Relaxed point defects in Cd3I5 (P-3m1)

Each is one defect in a periodic cell, named by the atoms that it adds and removes. Nearby atoms may have rearranged, and its site needn't be the most stable one. Unless it was free, the lattice is the bulk crystal's, which may come from another functional.

One Cd vacancy (Cd41I70), relaxed in r2SCAN+rVV10:
111
Lattice="-10.6205 -3.679 0 8.4964 -7.3581 0 0 0 37.0037" pbc="T T T"
Cd 4.085 -7.041 1.132
Cd -1.939 -3.957 1.145
I -1.335 -0.768 1.222
Cd -3.959 -7.323 1.441
Cd 2.26 -3.446 1.41
Cd 0.088 -7.246 1.501
Cd -6.215 -3.689 1.506
I 2.346 -8.482 3
I 4.425 -4.868 2.982
I 0.126 -4.696 3.046
I -1.938 -8.492 3.064
I -8.301 -4.829 3.073
I -3.989 -4.771 3.069
I -2 -10.975 6.457
I -4.119 -7.284 6.47
I 0.139 -7.28 6.467
I 4.392 -7.294 6.465
I -6.233 -3.603 6.474
I -1.99 -3.592 6.479
I 2.261 -3.617 6.475
Cd 0.128 -9.743 8.171
Cd -6.239 -6.067 8.187
Cd -1.994 -6.062 8.182
Cd 2.252 -6.062 8.188
Cd 6.505 -6.068 8.181
Cd -4.121 -2.381 8.2
Cd 0.131 -2.378 8.191
I -1.994 -8.52 9.898
I 2.246 -8.514 9.908
I -8.367 -4.836 9.902
I -4.119 -4.843 9.91
I 0.12 -4.837 9.91
I 4.376 -4.844 9.908
I -1.998 -1.156 9.917
I 0.073 -9.774 13.358
I -6.299 -6.095 13.358
I -2.051 -6.096 13.359
I 2.197 -6.095 13.359
I 6.446 -6.094 13.359
I -4.175 -2.416 13.359
I 0.074 -2.416 13.359
Cd -2.056 -11.003 15.075
Cd -4.18 -7.324 15.075
Cd 0.068 -7.325 15.075
Cd 4.317 -7.324 15.075
Cd -6.304 -3.646 15.074
Cd -2.056 -3.645 15.074
Cd 2.193 -3.645 15.075
I -2.06 -8.554 16.797
I 2.187 -8.554 16.796
I -8.433 -4.874 16.797
I -4.185 -4.875 16.796
I 0.063 -4.874 16.797
I 4.311 -4.875 16.797
I -2.061 -1.196 16.796
I 0.006 -9.811 20.25
I -6.366 -6.133 20.249
I -2.118 -6.133 20.249
I 2.13 -6.133 20.25
I 6.378 -6.133 20.249
I -4.243 -2.454 20.249
I 0.006 -2.454 20.248
Cd -4.247 -7.362 21.965
Cd 0.001 -7.362 21.966
Cd 4.249 -7.362 21.965
Cd -6.371 -3.683 21.965
Cd -2.123 -3.683 21.965
Cd 2.125 -3.683 21.965
Cd 0.001 -0.004 21.965
I -2.129 -8.591 23.687
I 2.12 -8.592 23.688
I -8.502 -4.913 23.686
I -4.253 -4.912 23.687
I -0.005 -4.912 23.687
I 4.244 -4.912 23.687
I -2.129 -1.234 23.687
I -0.065 -9.855 27.129
I -6.436 -6.163 27.133
I -2.189 -6.169 27.14
I 2.059 -6.17 27.132
I 6.313 -6.178 27.134
I -4.307 -2.492 27.145
I -0.067 -2.487 27.143
Cd -2.193 -8.632 28.848
Cd 2.059 -8.633 28.846
Cd 4.179 -4.944 28.836
Cd -8.566 -4.937 28.856
Cd -4.321 -4.945 28.859
Cd -0.067 -4.949 28.852
Cd -2.182 -1.263 28.87
I -4.33 -7.407 30.562
I -0.069 -7.423 30.561
I 4.178 -7.395 30.571
I -6.454 -3.719 30.585
I -2.192 -3.726 30.578
I 2.053 -3.714 30.565
I -0.065 -0.034 30.598
I -2.215 -6.343 33.887
I 1.891 -6.121 33.889
I -4.376 -2.514 33.977
I -6.424 -6.187 34.056
I 6.198 -6.15 34.071
I -0.087 -2.579 34.063
I -0.242 -9.958 34.636
Cd 3.903 -7.402 35.537
Cd -2.313 -3.954 35.535
Cd -0.436 -0.248 35.644
Cd -4.305 -7.322 35.798
Cd 2.122 -3.811 35.774
Cd -0.121 -7.132 35.853
Cd -6.258 -3.859 35.871
